Relaxed structures from a DFT study of O on C's site in SiC (F-43m)

They can include metastable forms and reference structures, such as a clean host or a free molecule. Learned potentials proposed many of the starting structures, and made any amorphous part.

A periodic cell (C127OSi128, charge +2), relaxed in r2SCAN:
256
Lattice="-8.7133 8.7133 8.7133 8.7133 -8.7133 8.7133 8.7133 8.7133 -8.7133" pbc="T T T"
C 7.623 7.624 -7.624
Si 8.702 6.545 -6.525
C 5.445 7.625 -5.445
Si 4.356 4.359 -4.357
Si 8.713 4.358 -4.353
Si 6.533 6.537 -4.355
Si 4.354 8.71 -4.355
C 3.266 3.268 -3.268
C 7.624 3.267 -3.268
C 11.98 3.267 -3.266
C 5.446 5.446 -3.269
C 9.801 5.446 -3.266
C 3.266 7.623 -3.268
C 7.622 7.625 -3.267
C 5.443 9.806 -3.265
C 3.274 11.995 -3.253
Si 4.357 2.187 -2.18
Si 8.713 2.179 -2.18
Si 13.069 2.177 -2.176
Si 2.177 4.359 -2.178
Si 6.535 4.359 -2.178
Si 10.89 4.356 -2.176
Si 4.356 6.533 -2.178
Si 8.711 6.535 -2.176
Si 6.533 8.71 -2.177
Si 4.354 10.875 -2.176
C 3.266 1.092 -1.089
C 11.98 1.089 -1.089
C 1.087 3.268 -1.089
C 5.445 3.268 -1.089
C 9.8 3.266 -1.089
C 3.266 5.446 -1.089
C 7.623 5.446 -1.089
C 1.088 7.623 -1.089
C 5.445 7.623 -1.089
C 3.266 9.8 -1.089
C 1.102 11.995 -1.081
Si -0.011 0.01 0.011
Si 4.354 0.017 -0.002
Si 8.715 -0.001 -0.001
Si 13.067 0.001 0.001
Si 2.175 2.187 0.002
Si 6.533 2.181 -0.001
Si 10.89 2.177 -0.002
Si -0.002 4.359 0.001
Si 4.356 4.359 0.001
Si 8.711 4.356 -0.002
Si 2.177 6.533 0.001
Si 6.535 6.533 0.001
Si 0 8.71 -0.001
Si 4.357 8.704 0.002
Si 2.179 10.875 -0.002
C 11.98 -1.088 1.091
C 1.089 1.089 1.089
C 5.443 1.086 1.088
C 9.8 1.089 1.09
C 14.158 1.09 1.091
C -1.091 3.267 1.091
C 3.266 3.268 1.09
C 7.622 3.267 1.09
C 11.98 3.267 1.089
C 1.086 5.446 1.091
C 5.446 5.446 1.091
C 9.801 5.446 1.089
C -1.09 7.625 1.09
C 3.266 7.623 1.09
C 7.624 7.624 1.091
C 1.09 9.806 1.088
C 5.444 9.803 1.089
C -1.087 11.983 1.088
C 3.259 11.995 1.075
C 1.102 14.152 1.076
Si 4.354 -2.18 2.196
Si 8.715 -2.179 2.178
Si 13.067 -2.178 2.18
Si 2.167 0.01 2.188
Si 6.533 0 2.178
Si 10.889 -0.001 2.178
Si 15.243 0.003 2.182
Si -0.004 2.183 2.182
Si 4.354 2.181 2.178
Si 8.709 2.175 2.174
Si 13.068 2.179 2.176
Si 2.177 4.359 2.18
Si 6.533 4.355 2.178
Si 10.889 4.355 2.17
Si 0 6.537 2.178
Si 4.356 6.533 2.18
Si 8.713 6.534 2.176
Si 2.178 8.71 2.178
Si 6.537 8.709 2.182
Si -0.001 10.892 2.178
Si 4.366 10.882 2.188
Si 2.179 13.072 2.196
C 3.266 -3.268 3.271
C 11.98 -3.268 3.268
C 1.089 -1.09 3.268
C 5.443 -1.091 3.265
C 9.8 -1.089 3.267
C -1.092 1.09 3.269
C 3.268 1.085 3.264
C 7.622 1.088 3.267
C 11.981 1.093 3.272
C -3.271 3.27 3.271
C 1.087 3.267 3.269
C 5.445 3.267 3.267
C 9.802 3.268 3.268
C -1.094 5.444 3.272
C 3.266 5.446 3.268
C 7.627 5.447 3.272
C -3.269 7.623 3.268
C 1.088 7.625 3.267
C 5.446 7.624 3.269
C -1.089 9.804 3.267
C 3.265 9.806 3.264
C -3.268 11.981 3.267
C 1.09 11.983 3.265
C -1.086 14.158 3.264
Si 10.88 2.169 4.347
Si 8.702 4.346 4.347
Si -2.17 6.545 4.347
Si -4.348 8.723 4.347
Si 4.357 -4.358 4.366
Si 8.713 -4.358 4.358
Si 2.176 -2.177 4.366
Si 6.533 -2.179 4.36
Si 10.89 -2.18 4.356
Si -0.004 0.003 4.362
Si 4.354 -0.001 4.36
Si 8.709 -0.004 4.354
Si -2.18 2.179 4.357
Si 2.175 2.179 4.358
Si 6.529 2.175 4.354
Si 0.002 4.358 4.358
Si 4.354 4.356 4.356
Si 2.179 6.535 4.356
Si 6.531 6.534 4.358
Si 0.003 8.716 4.354
Si 4.357 8.713 4.358
Si -2.176 10.896 4.354
Si 2.178 10.892 4.36
C 7.624 -5.447 5.446
C 5.445 -3.268 5.447
C 9.8 -3.267 5.445
C 3.266 -1.089 5.447
C 7.622 -1.089 5.445
C 1.087 1.09 5.446
C 5.445 1.089 5.445
C 9.802 1.089 5.447
C -1.093 3.27 5.448
C 3.266 3.266 5.445
C 7.623 3.268 5.447
C 1.089 5.446 5.446
C 5.444 5.446 5.446
C -1.091 7.623 5.447
C 3.266 7.626 5.445
C 7.626 7.622 5.448
C -3.269 9.802 5.447
C 1.088 9.803 5.445
C 5.446 9.802 5.446
C -3.283 5.439 5.46
C 9.815 5.453 5.46
C -5.454 7.61 5.46
Si 8.713 -6.532 6.536
Si 6.535 -4.357 6.537
Si 4.356 -2.178 6.538
Si 8.711 -2.18 6.535
Si 2.177 0.001 6.537
Si 6.533 -0.001 6.534
Si 10.889 -0.009 6.534
Si 0.002 2.179 6.536
Si 4.354 2.177 6.535
Si 8.703 2.169 6.525
Si 10.821 4.287 6.466
Si -2.162 4.359 6.537
Si 2.179 4.356 6.535
Si 6.525 4.355 6.534
Si 0.008 6.537 6.534
Si 4.353 6.535 6.535
Si 8.695 6.533 6.537
Si -4.288 6.604 6.466
Si -6.534 8.73 6.537
Si -2.17 8.723 6.525
Si 2.179 8.714 6.535
Si 6.531 8.713 6.536
C 5.446 -5.448 7.624
C 3.266 -3.267 7.625
C 7.623 -3.268 7.625
C 1.086 -1.088 7.624
C 5.446 -1.088 7.625
C -1.094 1.093 7.623
C 3.266 1.089 7.625
C 7.627 1.093 7.626
C -3.283 3.282 7.617
C 1.089 3.267 7.625
C 5.444 3.267 7.624
O -5.447 5.446 7.625
C -1.088 5.446 7.625
C 3.266 5.446 7.625
C 7.62 5.446 7.625
C -7.611 7.61 7.617
C -3.283 7.61 7.632
C 1.089 7.625 7.624
C 5.444 7.625 7.625
C -1.094 9.798 7.626
Si 6.533 -6.534 8.715
Si 4.356 -4.357 8.712
Si 2.177 -2.178 8.712
Si 6.535 -2.178 8.712
Si 0 -0.001 8.715
Si 4.356 0.001 8.712
Si -2.17 2.169 8.724
Si 2.179 2.177 8.714
Si 6.531 2.179 8.713
Si 0.008 4.355 8.715
Si 4.353 4.356 8.714
Si 8.695 4.359 8.712
Si -2.162 6.533 8.712
Si 2.179 6.535 8.714
Si 6.525 6.537 8.715
Si -4.288 4.287 8.783
Si -6.606 6.604 8.783
C 5.445 -3.267 9.802
C 3.267 -1.089 9.802
C 1.088 1.089 9.804
C 5.446 1.09 9.803
C -1.091 3.268 9.802
C 3.266 3.266 9.805
C 1.089 5.446 9.803
C 5.444 5.446 9.803
C -3.283 5.453 9.789
C -5.44 7.61 9.789
C -1.093 7.622 9.801
Si 6.533 -4.356 10.889
Si 4.357 -2.177 10.883
Si 2.178 -0.001 10.889
Si 6.537 0.003 10.888
Si 0.003 2.175 10.895
Si 4.357 2.179 10.891
Si -2.17 4.346 10.902
Si 2.179 4.356 10.893
Si 6.531 4.358 10.891
C 3.266 -3.267 11.979
C 1.09 -1.091 11.984
C -1.089 1.088 11.983
C 3.265 1.085 11.985
C -3.269 3.268 11.981
C 1.088 3.267 11.982
C -1.094 5.447 11.977
Si 4.354 -4.355 13.053
Si 2.179 -2.18 13.053
Si -0.001 0 13.071
Si -2.176 2.175 13.075
Si 2.178 2.181 13.071
C 1.09 1.086 14.162
C -1.086 1.085 16.336

A periodic cell (C127OSi128, charge +1, net moment 1 μB), relaxed in r2SCAN:
256
Lattice="-8.7133 8.7133 8.7133 8.7133 -8.7133 8.7133 8.7133 8.7133 -8.7133" pbc="T T T"
Si 8.708 6.543 -6.53
C 5.445 7.625 -5.445
Si 4.356 4.358 -4.357
Si 8.713 4.357 -4.354
Si 6.533 6.536 -4.356
Si 4.355 8.711 -4.356
C 3.266 3.268 -3.267
C 7.623 3.268 -3.268
C 11.98 3.268 -3.267
C 5.446 5.446 -3.268
C 9.801 5.446 -3.267
C 3.266 7.624 -3.267
C 7.623 7.625 -3.267
C 5.444 9.804 -3.266
C 3.273 11.989 -3.258
Si 4.356 2.183 -2.179
Si 8.713 2.179 -2.179
Si 13.069 2.178 -2.177
Si 2.177 4.358 -2.178
Si 6.534 4.358 -2.178
Si 10.89 4.356 -2.177
Si 4.356 6.534 -2.178
Si 8.712 6.535 -2.177
Si 6.533 8.711 -2.177
Si 4.357 10.882 -2.179
C 3.266 1.088 -1.089
C 7.62 1.087 -1.088
C 11.98 1.089 -1.089
C 1.088 3.268 -1.089
C 5.445 3.268 -1.089
C 9.8 3.267 -1.089
C 3.266 5.446 -1.089
C 7.623 5.446 -1.089
C 1.088 7.624 -1.089
C 5.445 7.624 -1.089
C 3.266 9.804 -1.089
C 1.096 11.989 -1.082
O 3.265 14.157 -1.087
Si -0.005 0.004 0.009
Si 4.357 0.009 0.002
Si 8.714 -0.001 0
Si 13.068 0 0.001
Si 2.176 2.183 0.001
Si 6.533 2.18 0
Si 10.89 2.178 0
Si -0.002 4.358 0.001
Si 4.356 4.358 0.001
Si 8.712 4.356 0
Si 2.177 6.534 0.001
Si 6.534 6.534 0.001
Si -0.001 8.711 0
Si 4.356 8.708 0.001
Si 2.176 10.882 0.002
C 7.622 -1.09 1.089
C 11.98 -1.088 1.091
C 16.336 -1.09 1.089
C 1.089 1.09 1.089
C 5.444 1.088 1.089
C 9.801 1.089 1.09
C 14.158 1.09 1.09
C -1.091 3.268 1.09
C 3.266 3.268 1.09
C 7.623 3.267 1.09
C 11.98 3.268 1.089
C 1.087 5.446 1.091
C 5.446 5.446 1.091
C 9.801 5.446 1.089
C -1.09 7.625 1.09
C 3.266 7.624 1.09
C 7.623 7.624 1.09
C 1.089 9.804 1.089
C 5.444 9.802 1.089
C -1.089 11.982 1.089
C 3.259 11.989 1.081
C 1.096 14.152 1.081
Si 4.357 -2.177 2.188
Si 8.714 -2.179 2.178
Si 13.068 -2.178 2.179
Si 2.169 0.004 2.183
Si 6.533 -0.001 2.178
Si 10.889 0 2.178
Si 15.244 0.002 2.181
Si -0.003 2.181 2.181
Si 4.355 2.18 2.178
Si 8.711 2.177 2.176
Si 13.068 2.179 2.177
Si 2.177 4.358 2.179
Si 6.533 4.356 2.178
Si 10.89 4.356 2.174
Si -0.001 6.536 2.178
Si 4.356 6.534 2.179
Si 8.713 6.534 2.177
Si 2.178 8.711 2.178
Si 6.536 8.711 2.18
Si 0 10.893 2.178
Si 4.364 10.887 2.183
Si 2.176 13.068 2.188
C 3.266 -3.268 3.267
C 11.98 -3.268 3.268
C 1.089 -1.09 3.269
C 5.444 -1.09 3.267
C 9.801 -1.089 3.268
C -1.091 1.09 3.269
C 3.267 1.086 3.265
C 7.622 1.088 3.267
C 11.98 1.092 3.271
C -3.27 3.268 3.269
C 1.087 3.268 3.268
C 5.445 3.267 3.268
C 9.802 3.268 3.267
C -1.093 5.445 3.271
C 3.266 5.446 3.268
C 7.626 5.446 3.271
C 1.088 7.625 3.268
C 5.445 7.624 3.268
C -1.089 9.803 3.267
C 3.266 9.805 3.265
C -3.268 11.981 3.268
C 1.089 11.982 3.267
C -1.088 14.159 3.265
Si 4.356 -4.357 4.362
Si 8.713 -4.358 4.358
Si 2.176 -2.178 4.362
Si 6.533 -2.179 4.359
Si 10.89 -2.179 4.357
Si -0.003 0.002 4.36
Si 4.355 -0.001 4.359
Si 8.71 -0.003 4.355
Si -2.181 2.18 4.358
Si 2.176 2.179 4.358
Si 6.531 2.177 4.355
Si 10.882 2.174 4.353
Si 8.708 4.348 4.353
Si 0.001 4.357 4.358
Si 4.355 4.356 4.357
Si -2.175 6.543 4.353
Si 2.178 6.535 4.357
Si 6.532 6.534 4.358
Si -4.349 8.718 4.353
Si 0.002 8.715 4.355
Si 4.357 8.713 4.358
Si -2.178 10.895 4.355
Si 2.178 10.892 4.359
C 7.623 -5.446 5.446
C 5.445 -3.268 5.447
C 9.8 -3.267 5.445
C 3.266 -1.089 5.447
C 7.623 -1.089 5.446
C 1.087 1.09 5.446
C 5.445 1.089 5.446
C 9.802 1.088 5.447
C -1.091 3.268 5.447
C 3.266 3.267 5.445
C 7.622 3.268 5.447
C 1.088 5.446 5.446
C 5.444 5.446 5.446
C -1.09 7.623 5.447
C 3.266 7.625 5.445
C 7.624 7.623 5.447
C -3.269 9.803 5.447
C 1.088 9.803 5.446
C 5.445 9.802 5.446
C -3.277 5.439 5.454
C 9.81 5.453 5.455
C -5.454 7.616 5.454
Si 8.713 -6.533 6.536
Si 6.534 -4.357 6.536
Si 4.356 -2.178 6.537
Si 8.712 -2.179 6.535
Si 2.177 0 6.536
Si 6.533 -0.001 6.534
Si 10.89 -0.005 6.535
Si 0.001 2.179 6.536
Si 4.355 2.178 6.535
Si 8.708 2.174 6.527
Si 10.819 4.285 6.464
Si -2.17 4.355 6.534
Si 2.178 4.356 6.535
Si 6.529 4.356 6.535
Si 0.004 6.536 6.535
Si 4.354 6.535 6.535
Si 8.703 6.536 6.534
Si -4.284 6.609 6.461
Si -2.175 8.718 6.527
Si 2.178 8.714 6.535
Si 6.532 8.713 6.536
C 5.446 -5.447 7.625
C 3.266 -3.268 7.625
C 7.623 -3.268 7.625
C 1.087 -1.088 7.625
C 5.446 -1.088 7.625
C -1.093 1.092 7.624
C 3.266 1.089 7.625
C 7.626 1.092 7.625
C -3.277 3.276 7.618
C 1.088 3.268 7.625
C 5.444 3.267 7.625
C -1.091 5.446 7.625
C 3.266 5.446 7.625
C 7.624 5.446 7.625
C -7.617 7.616 7.618
C -3.277 7.616 7.632
C 1.088 7.624 7.625
C 5.444 7.624 7.625
Si 6.533 -6.535 8.715
Si 4.356 -4.357 8.713
Si 2.177 -2.178 8.713
Si 6.534 -2.178 8.713
Si -0.001 0 8.715
Si 4.356 0 8.713
Si -2.175 2.174 8.722
Si 2.178 2.178 8.714
Si 6.532 2.179 8.713
Si 0.004 4.356 8.715
Si 4.354 4.356 8.714
Si 8.703 4.355 8.715
Si -2.17 6.536 8.715
Si 2.178 6.535 8.714
Si 6.529 6.536 8.715
Si -4.287 4.285 8.785
Si -6.608 6.607 8.786
C 5.445 -3.267 9.803
C 3.266 -1.089 9.803
C 1.088 1.089 9.804
C 5.445 1.09 9.803
C -1.09 3.268 9.802
C 3.266 3.267 9.804
C 1.088 5.446 9.803
C 5.444 5.446 9.803
C -3.277 5.453 9.794
C -5.44 7.616 9.794
Si 6.533 -4.356 10.89
Si 4.356 -2.178 10.887
Si 2.178 -0.001 10.89
Si 6.536 0.002 10.889
Si 0.002 2.177 10.894
Si 4.357 2.179 10.892
Si -2.175 4.348 10.896
Si 2.178 4.356 10.893
Si 6.532 4.357 10.892
C 3.266 -3.267 11.982
C 1.089 -1.09 11.982
C 5.444 -1.09 11.98
C -1.089 1.088 11.982
C 3.266 1.087 11.984
C -3.269 3.268 11.982
C 1.088 3.267 11.982
C -1.093 5.446 11.979
Si 4.357 -4.358 13.061
Si 2.176 -2.177 13.061
Si 0 -0.001 13.072
Si -2.178 2.177 13.073
Si 2.178 2.18 13.071
C 1.089 1.088 14.161
Si 2.176 0.009 15.247
C -1.088 1.086 16.337

A periodic cell (C127OSi128), relaxed in r2SCAN:
256
Lattice="-8.7133 8.7133 8.7133 8.7133 -8.7133 8.7133 8.7133 8.7133 -8.7133" pbc="T T T"
Si 8.72 6.542 -6.542
Si 6.533 8.713 -6.535
C 5.446 7.624 -5.446
Si 4.357 4.358 -4.357
Si 8.715 4.358 -4.358
Si 6.537 6.537 -4.359
Si 6.528 10.895 -4.353
Si 4.358 13.065 -4.355
C 3.267 3.268 -3.267
C 7.625 3.269 -3.269
C 11.98 3.268 -3.267
C 5.448 5.446 -3.269
C 9.802 5.446 -3.267
C 3.269 7.623 -3.267
C 7.624 7.625 -3.267
C 5.445 9.802 -3.265
C 3.295 11.951 -3.297
Si 4.357 2.182 -2.178
Si 8.715 2.181 -2.178
Si 13.07 2.178 -2.177
Si 2.177 4.358 -2.178
Si 6.535 4.358 -2.179
Si 10.891 4.357 -2.176
Si 4.357 6.536 -2.18
Si 8.712 6.536 -2.177
Si 6.531 8.713 -2.179
Si 4.358 10.892 -2.183
C 3.268 1.089 -1.087
C 7.626 1.092 -1.088
C 11.981 1.089 -1.088
C 1.088 3.268 -1.088
C 5.444 3.269 -1.09
C 9.802 3.268 -1.088
C 3.265 5.447 -1.09
C 7.623 5.447 -1.088
C 11.979 5.445 -1.088
C 1.088 7.623 -1.086
C 5.444 7.626 -1.089
C 3.264 9.809 -1.091
C 1.059 11.951 -1.06
Si 0.007 -0.007 0.008
Si 4.364 0.015 0.009
Si 8.717 0.001 0
Si 13.07 -0.002 0.001
Si 2.177 2.182 0.002
Si 6.535 2.184 0
Si 10.891 2.179 0.002
Si -0.002 4.358 0.002
Si 4.354 4.359 -0.001
Si 8.713 4.357 0.002
Si 2.175 6.536 0.002
Si 6.532 6.536 0.001
Si 4.353 8.714 -0.002
Si 2.172 10.892 0.003
Si 0 13.065 0.003
C 3.279 -1.079 1.1
C 7.629 -1.086 1.093
C 1.09 1.09 1.091
C 5.448 1.095 1.093
C 9.802 1.086 1.086
C 14.16 1.088 1.09
C -1.089 3.268 1.09
C 3.265 3.269 1.089
C 7.62 3.268 1.086
C 11.982 3.268 1.089
C 1.086 5.446 1.093
C 5.441 5.447 1.086
C 9.801 5.448 1.089
C -1.091 7.624 1.091
C 3.266 7.626 1.089
C 7.622 7.626 1.09
C 1.09 9.802 1.09
C 5.442 9.805 1.087
C -1.091 11.982 1.09
C 3.267 12.007 1.068
C 1.115 14.159 1.068
C -1.088 16.335 1.087
Si 4.364 -2.169 2.193
Si 8.717 -2.179 2.18
Si 13.07 -2.178 2.177
Si 2.175 0.009 2.188
Si 6.537 0.003 2.182
Si 10.891 -0.005 2.174
Si -0.003 2.18 2.18
Si 4.355 2.184 2.18
Si 8.711 2.178 2.17
Si 13.066 2.176 2.179
Si 2.176 4.358 2.18
Si 6.529 4.357 2.174
Si 10.887 4.353 2.174
Si -0.004 6.537 2.182
Si 4.356 6.536 2.177
Si 8.71 6.532 2.179
Si -2.18 8.713 2.178
Si 2.176 8.713 2.176
Si 6.534 8.713 2.179
Si 0.002 10.895 2.173
Si 4.363 10.9 2.171
Si 2.178 13.071 2.18
C 9.798 3.264 3.247
C 3.268 -3.266 3.268
C 7.626 -3.267 3.271
C 11.981 -3.267 3.268
C 1.09 -1.088 3.269
C 5.448 -1.086 3.274
C 9.802 -1.092 3.265
C -1.091 1.09 3.269
C 3.267 1.092 3.271
C 7.623 1.089 3.268
C 11.976 1.081 3.26
C -3.268 3.269 3.268
C 1.086 3.269 3.27
C 5.441 3.268 3.265
C -1.099 5.446 3.276
C 3.267 5.447 3.268
C 7.615 5.442 3.26
C 11.978 5.444 3.274
C -3.271 7.622 3.27
C 1.088 7.625 3.269
C 5.445 7.626 3.267
C -1.089 9.804 3.267
C 3.267 9.811 3.26
C -3.268 11.981 3.269
C 1.091 11.984 3.264
C -1.082 14.16 3.26
Si 4.357 -4.357 4.361
Si 8.715 -4.357 4.36
Si 2.177 -2.177 4.361
Si 6.535 -2.179 4.362
Si 10.891 -2.176 4.358
Si -0.003 0.002 4.359
Si 4.355 0.001 4.362
Si 8.711 -0.009 4.356
Si 13.066 0.001 4.355
Si 2.177 2.181 4.36
Si 6.525 2.178 4.356
Si 10.867 2.173 4.352
Si 8.707 4.333 4.352
Si -0.003 4.358 4.359
Si 4.357 4.357 4.358
Si -2.187 6.542 4.365
Si 2.178 6.536 4.357
Si 6.534 6.532 4.355
Si 10.886 6.537 4.358
Si -4.351 8.706 4.365
Si 0 8.715 4.356
Si 4.357 8.716 4.354
Si 8.715 8.708 4.36
Si -2.178 10.893 4.356
Si 2.179 10.894 4.356
C 7.625 -5.447 5.447
C 5.444 -3.269 5.448
C 9.802 -3.267 5.447
C 3.265 -1.09 5.448
C 7.62 -1.092 5.447
C 1.086 1.091 5.447
C 5.441 1.086 5.447
C 9.798 1.069 5.443
C -1.094 3.27 5.449
C 3.267 3.268 5.447
C 7.602 3.264 5.443
C 1.088 5.446 5.447
C 5.444 5.448 5.446
C 9.772 5.475 5.417
C -1.09 7.625 5.449
C 3.266 7.628 5.444
C 7.623 7.624 5.448
C -3.268 9.803 5.449
C 1.089 9.804 5.445
C 5.445 9.803 5.447
C -3.29 5.446 5.473
C -5.447 7.603 5.473
Si 10.622 4.088 6.267
Si 8.715 -6.536 6.537
Si 6.535 -4.358 6.537
Si 4.354 -2.18 6.538
Si 8.713 -2.176 6.536
Si 2.176 0.002 6.537
Si 6.529 -0.005 6.536
Si 10.887 -0.005 6.532
Si -0.003 2.181 6.537
Si 4.357 2.179 6.536
Si 8.707 2.173 6.512
Si -2.178 4.357 6.536
Si 2.179 4.357 6.536
Si 6.529 4.353 6.532
Si 0.002 6.536 6.536
Si 4.357 6.536 6.534
Si 8.713 6.537 6.531
Si -4.303 6.59 6.525
Si -6.536 8.714 6.536
Si -2.171 8.722 6.534
Si 2.179 8.715 6.535
Si 6.534 8.71 6.534
C 5.448 -5.448 7.625
C 7.623 -3.267 7.626
C 1.086 -1.086 7.625
C 5.441 -1.093 7.625
C -1.099 1.098 7.625
C 3.267 1.089 7.626
C 7.615 1.081 7.621
C -3.29 3.294 7.625
C 1.088 3.268 7.625
C 5.444 3.268 7.627
C -1.091 5.448 7.627
C 3.267 5.445 7.624
C 7.629 5.444 7.623
C -7.599 7.603 7.625
C -3.258 7.635 7.638
C 1.089 7.624 7.623
C 5.446 7.623 7.624
O -5.281 5.612 7.791
Si 6.537 -6.538 8.716
Si 4.357 -4.359 8.715
Si 2.175 -2.177 8.715
Si 6.532 -2.178 8.715
Si -0.004 0.003 8.716
Si 4.356 -0.002 8.715
Si 8.71 0.001 8.711
Si -2.187 2.186 8.721
Si 2.178 2.178 8.715
Si 6.534 2.176 8.711
Si 0.002 4.357 8.715
Si 4.357 4.355 8.715
Si -2.165 6.544 8.723
Si 2.179 6.534 8.712
Si 6.534 6.533 8.712
Si -4.303 4.346 8.769
Si -6.547 6.59 8.769
C 5.444 -3.268 9.804
C 3.266 -1.09 9.804
C 1.088 1.09 9.804
C 5.445 1.088 9.805
C -1.09 3.27 9.804
C 3.266 3.265 9.806
C 1.089 5.444 9.803
C 5.446 5.446 9.802
C -3.258 5.459 9.813
C 3.267 7.62 9.799
Si 6.531 -4.358 10.892
Si 4.353 -2.18 10.893
Si 2.176 -0.003 10.892
Si 0 2.177 10.894
Si 4.357 2.175 10.895
Si -2.171 4.355 10.901
Si 2.179 4.356 10.894
Si 6.534 4.356 10.889
C 1.09 -1.089 11.981
C -1.089 1.088 11.983
C 3.267 1.081 11.99
C -3.268 3.27 11.982
C 1.089 3.266 11.983
Si -2.178 2.177 13.072
Si 2.179 2.177 13.073
C 1.091 1.086 14.163
C -1.082 1.081 16.339
